Relaxed crystal structures

Zr4Al3C6 (P63/mmc), relaxed in r2SCAN:
{"group": "P6_3/mmc", "cell": {"a": 3.348, "c": 33.048}, "sites": [["Zr", "4e", 0, 0, 0.1206], ["Zr", "4f", "1/3", "2/3", 0.0401], ["Al", "2c", "1/3", "2/3", 0.25], ["Al", "4f", "1/3", "2/3", 0.6893], ["C", "2a", 0, 0, 0], ["C", "2d", "1/3", "2/3", 0.75], ["C", "4f", "1/3", "2/3", 0.1684], ["C", "4f", "1/3", "2/3", 0.5832]]}

Zr4Ga3C6 (P63/mmc), relaxed in r2SCAN:
{"group": "P6_3/mmc", "cell": {"a": 3.357, "c": 33.675}, "sites": [["Zr", "4e", 0, 0, 0.1182], ["Zr", "4f", "1/3", "2/3", 0.0393], ["Ga", "2c", "1/3", "2/3", 0.25], ["Ga", "4f", "1/3", "2/3", 0.686], ["C", "2a", 0, 0, 0], ["C", "2d", "1/3", "2/3", 0.75], ["C", "4f", "1/3", "2/3", 0.1644], ["C", "4f", "1/3", "2/3", 0.5817]]}

Hf4Al3C6 (P63/mmc), relaxed in r2SCAN:
{"group": "P6_3/mmc", "cell": {"a": 3.315, "c": 32.725}, "sites": [["Hf", "4e", 0, 0, 0.1195], ["Hf", "4f", "1/3", "2/3", 0.0397], ["Al", "2c", "1/3", "2/3", 0.25], ["Al", "4f", "1/3", "2/3", 0.6884], ["C", "2a", 0, 0, 0], ["C", "2d", "1/3", "2/3", 0.75], ["C", "4f", "1/3", "2/3", 0.167], ["C", "4f", "1/3", "2/3", 0.5825]]}

Ti4Ga3C6 (P63/mmc), relaxed in r2SCAN:
{"group": "P6_3/mmc", "cell": {"a": 3.203, "c": 31.974}, "sites": [["Ti", "4e", 0, 0, 0.112], ["Ti", "4f", "1/3", "2/3", 0.0372], ["Ga", "2c", "1/3", "2/3", 0.25], ["Ga", "4f", "1/3", "2/3", 0.6808], ["C", "2a", 0, 0, 0], ["C", "2d", "1/3", "2/3", 0.75], ["C", "4f", "1/3", "2/3", 0.1567], ["C", "4f", "1/3", "2/3", 0.5774]]}

Ti4Al3C6 (P63/mmc), relaxed in r2SCAN:
{"group": "P6_3/mmc", "cell": {"a": 3.191, "c": 31.16}, "sites": [["Ti", "4e", 0, 0, 0.1151], ["Ti", "4f", "1/3", "2/3", 0.0383], ["Al", "2c", "1/3", "2/3", 0.25], ["Al", "4f", "1/3", "2/3", 0.6844], ["C", "2a", 0, 0, 0], ["C", "2d", "1/3", "2/3", 0.75], ["C", "4f", "1/3", "2/3", 0.1612], ["C", "4f", "1/3", "2/3", 0.5794]]}

Zr4In3C6 (P63/mmc), relaxed in r2SCAN:
{"group": "P6_3/mmc", "cell": {"a": 3.495, "c": 35.5}, "sites": [["Zr", "4e", 0, 0, 0.11], ["Zr", "4f", "1/3", "2/3", 0.0365], ["In", "2c", "1/3", "2/3", 0.25], ["In", "4f", "1/3", "2/3", 0.6794], ["C", "2a", 0, 0, 0], ["C", "2d", "1/3", "2/3", 0.75], ["C", "4f", "1/3", "2/3", 0.1512], ["C", "4f", "1/3", "2/3", 0.5762]]}

Nb4Al3C6 (P63/mmc), relaxed in r2SCAN:
{"group": "P6_3/mmc", "cell": {"a": 3.246, "c": 31.963}, "sites": [["Nb", "4e", 0, 0, 0.1166], ["Nb", "4f", "1/3", "2/3", 0.0417], ["Al", "2c", "1/3", "2/3", 0.25], ["Al", "4f", "1/3", "2/3", 0.6864], ["C", "2a", 0, 0, 0], ["C", "2d", "1/3", "2/3", 0.75], ["C", "4f", "1/3", "2/3", 0.1648], ["C", "4f", "1/3", "2/3", 0.5794]]}

Sc4Al3C6 (P63/mmc), relaxed in r2SCAN:
{"group": "P6_3/mmc", "cell": {"a": 3.33, "c": 32.964}, "sites": [["Sc", "4e", 0, 0, 0.1224], ["Sc", "4f", "1/3", "2/3", 0.0412], ["Al", "2c", "1/3", "2/3", 0.25], ["Al", "4f", "1/3", "2/3", 0.6886], ["C", "2a", 0, 0, 0], ["C", "2d", "1/3", "2/3", 0.75], ["C", "4f", "1/3", "2/3", 0.1678], ["C", "4f", "1/3", "2/3", 0.5823]]}

Zr4Ga2AlC6 (P63/mmc), no spin, relaxed in r2SCAN:
{"group": "P6_3/mmc", "cell": {"a": 3.355, "c": 33.374}, "sites": [["Zr", "4e", 0, 0, 0.1193], ["Zr", "4f", "1/3", "2/3", 0.0396], ["Al", "2c", "1/3", "2/3", 0.25], ["Ga", "4f", "1/3", "2/3", 0.6875], ["C", "2a", 0, 0, 0], ["C", "2d", "1/3", "2/3", 0.75], ["C", "4f", "1/3", "2/3", 0.1661], ["C", "4f", "1/3", "2/3", 0.5825]]}

Zr7AlC8 (Fm-3m), no spin, relaxed in r2SCAN:
{"group": "Fm-3m", "cell": {"a": 9.348}, "sites": [["Zr", "4a", 0, 0, 0], ["Zr", "24d", 0, 0.25, 0.25], ["Al", "4b", 0.5, 0.5, 0.5], ["C", "8c", 0.25, 0.25, 0.25], ["C", "24e", 0.252, 0, 0]]}

Zr7GaC8 (Fm-3m), no spin, relaxed in r2SCAN:
{"group": "Fm-3m", "cell": {"a": 9.378}, "sites": [["Zr", "4a", 0, 0, 0], ["Zr", "24d", 0, 0.25, 0.25], ["Ga", "4b", 0.5, 0.5, 0.5], ["C", "8c", 0.25, 0.25, 0.25], ["C", "24e", 0.2484, 0, 0]]}

Ti4Al3C6 (P63/mmc), relaxed in r2SCANh:
{"group": "P6_3/mmc", "cell": {"a": 3.182, "c": 31.103}, "sites": [["Ti", "4e", 0, 0, 0.1151], ["Ti", "4f", "1/3", "2/3", 0.0383], ["Al", "2c", "1/3", "2/3", 0.25], ["Al", "4f", "1/3", "2/3", 0.6844], ["C", "2a", 0, 0, 0], ["C", "2d", "1/3", "2/3", 0.75], ["C", "4f", "1/3", "2/3", 0.1611], ["C", "4f", "1/3", "2/3", 0.5795]]}
